Relaxed surfaces of Ni6Rh3Sb7Te5 (P31m)

Miller indices refer to the conventional cell with roughly a = 6.8 Å, c = 11.1 Å. A slab's termination, or an adsorbate's site, needn't be the most stable one. Unless it was free, the lattice is the bulk crystal's, which may come from another functional.

A (0001) slab with C added as an adsorbate (CNi6Rh3Sb7Te5), relaxed in RPBE with the first 12 atoms held:
22
Lattice="6.8074 0 0 -3.4037 5.8954 0 0 0 22.5873" pbc="T T F"
Te 4.547 0 5.889
Te 1.13 1.958 5.889
Te -2.273 3.938 5.889
Ni 2.24 0 7.165
Ni -1.12 1.94 7.165
Ni 2.284 3.956 7.165
Sb 3.404 1.965 8.435
Sb 0 3.93 8.435
Sb 0 0 8.559
Ni 2.313 0 9.781
Ni -1.156 2.003 9.781
Ni 2.247 3.892 9.781
Sb 4.607 0 11.141
Sb 1.097 1.986 11.199
Sb 4.501 3.909 11.199
Rh 2.316 0 12.416
Rh 5.674 1.948 12.629
Rh 2.27 3.947 12.629
Sb 0.013 0 14.173
Te 3.356 1.919 14.22
Te -0.048 3.977 14.22
C 2.205 0 14.467

A (0001) slab with CH3 added as an adsorbate (CH3Ni6Rh3Sb7Te5), relaxed in RPBE with the first 12 atoms held:
25
Lattice="6.8074 0 0 -3.4037 5.8954 0 0 0 22.5873" pbc="T T F"
Te 4.547 0 5.889
Te 1.13 1.958 5.889
Te -2.273 3.938 5.889
Ni 2.24 0 7.165
Ni -1.12 1.94 7.165
Ni 2.284 3.956 7.165
Sb 3.404 1.965 8.435
Sb 0 3.93 8.435
Sb 0 0 8.559
Ni 2.313 0 9.781
Ni -1.156 2.003 9.781
Ni 2.247 3.892 9.781
Sb 4.547 0 11.126
Sb 1.131 1.958 11.127
Sb -2.274 3.937 11.127
Rh -1.134 1.966 12.559
Rh 2.268 3.93 12.559
Rh -1.134 5.895 12.559
Sb 0 0 13.876
Te 3.404 1.965 13.998
Te 0 3.93 13.999
C 3.403 5.892 16.08
H 0.516 0.898 16.427
H -2.881 4.993 16.423
H 2.364 5.887 16.425
